Relaxed point defects in Ti2SiC (P63/mmc)

Each is one defect in a periodic cell, named by the atoms that it adds and removes. Nearby atoms may have rearranged, and its site needn't be the most stable one. Unless it was free, the lattice is the bulk crystal's, which may come from another functional.

One interstitial F atom (C18FSi18Ti36), relaxed in r2SCAN with the lattice free:
73
Lattice="4.5907 7.9514 0 4.5907 -7.9514 0 0 0 -12.8187" pbc="T T T"
C 4.588 2.66 -12.783
C 3.066 5.298 -12.783
C 6.111 5.298 -12.783
Ti 4.588 -4.415 -11.663
Ti 3.072 -1.758 -11.65
Ti 6.105 -1.758 -11.65
Ti 1.53 0.884 -11.663
Ti 4.588 0.869 -11.65
Ti 7.647 0.884 -11.663
Ti 3.045 3.528 -11.628
Ti 6.132 3.528 -11.628
Ti 4.588 6.2 -11.628
Si 4.588 -6.183 -9.618
Si 3.115 -3.528 -9.618
Si 6.062 -3.528 -9.618
Si 4.588 -0.882 -9.618
Si 1.561 -0.836 -9.618
Si 7.616 -0.836 -9.618
Si 3.034 1.716 -9.618
Si 6.143 1.716 -9.618
Si 4.588 4.418 -9.618
Ti 4.588 -4.415 -7.574
Ti 3.072 -1.758 -7.586
Ti 6.105 -1.758 -7.586
Ti 1.53 0.884 -7.574
Ti 4.588 0.869 -7.586
Ti 7.647 0.884 -7.574
Ti 3.045 3.528 -7.608
Ti 6.132 3.528 -7.608
Ti 4.588 6.2 -7.608
C 4.588 2.66 -6.453
C 3.066 5.298 -6.453
C 6.111 5.298 -6.453
C 4.588 -7.937 -6.399
C 3.07 -5.306 -6.399
C 6.107 -5.306 -6.399
C 4.588 -2.632 -6.414
C 3.073 -0.008 -6.414
C 6.104 -0.008 -6.414
Ti 3.042 -3.524 -5.271
Ti 6.135 -3.524 -5.271
Ti 1.528 -0.901 -5.271
Ti 7.649 -0.901 -5.271
Ti 3.074 1.777 -5.271
Ti 6.103 1.777 -5.271
Ti 4.588 4.418 -5.258
Ti 4.588 -6.183 -5.226
Ti 4.588 -0.882 -5.15
F 4.588 -6.183 -3.209
Si 4.588 -3.689 -3.209
Si 2.832 -1.897 -3.209
Si 6.345 -1.897 -3.209
Si 2.158 0.521 -3.209
Si 7.019 0.521 -3.209
Si 4.588 1.146 -3.209
Si 3.034 3.521 -3.209
Si 6.143 3.521 -3.209
Si 4.588 6.213 -3.209
Ti 4.588 -0.882 -1.268
Ti 4.588 -6.183 -1.192
Ti 4.588 4.418 -1.16
Ti 3.042 -3.524 -1.147
Ti 6.135 -3.524 -1.147
Ti 1.528 -0.901 -1.147
Ti 7.649 -0.901 -1.147
Ti 3.074 1.777 -1.147
Ti 6.103 1.777 -1.147
C 4.588 -7.937 -0.019
C 3.07 -5.306 -0.019
C 6.107 -5.306 -0.019
C 4.588 -2.632 -0.004
C 3.073 -0.008 -0.004
C 6.104 -0.008 -0.004
